Relaxed point defects in Er3Ni7B2 (P63/mmc)

Each is one defect in a periodic cell, named by the atoms that it adds and removes. Nearby atoms may have rearranged, and its site needn't be the most stable one. Unless it was free, the lattice is the bulk crystal's, which may come from another functional.

One interstitial H atom (B4Er6HNi14), relaxed in r2SCAN with the lattice free:
25
Lattice="5.0285 0.0156 0.007 2.5007 -4.3332 0.001 -0.0198 -0.0079 -14.1964" pbc="T T T"
Er 2.49 -1.483 -13.771
Ni 3.73 -3.656 -12.127
Ni 6.264 -3.647 -12.118
Ni 5.004 -1.466 -12.119
B 4.995 -2.926 -10.688
Er 2.493 -1.48 -10.713
B 5.011 -0.027 -10.684
Ni 3.73 -3.655 -9.253
Ni 6.255 -3.652 -9.261
Ni 4.998 -1.471 -9.267
Er 2.413 -1.541 -7.675
Ni 0.053 -0.009 -7.164
Er 4.995 -2.949 -6.633
H 3.993 -0.889 -6.478
Ni 2.509 -2.922 -4.972
Ni 1.258 -0.742 -4.972
Ni 3.773 -0.753 -4.919
Er 5.029 -2.916 -3.53
B 2.494 -1.481 -3.536
B 0.016 -0.023 -3.546
Ni 2.508 -2.93 -2.108
Ni 1.248 -0.747 -2.107
Ni 3.78 -0.742 -2.11
Er 5.026 -2.911 -0.461
Ni 5.029 -0.02 -0.018
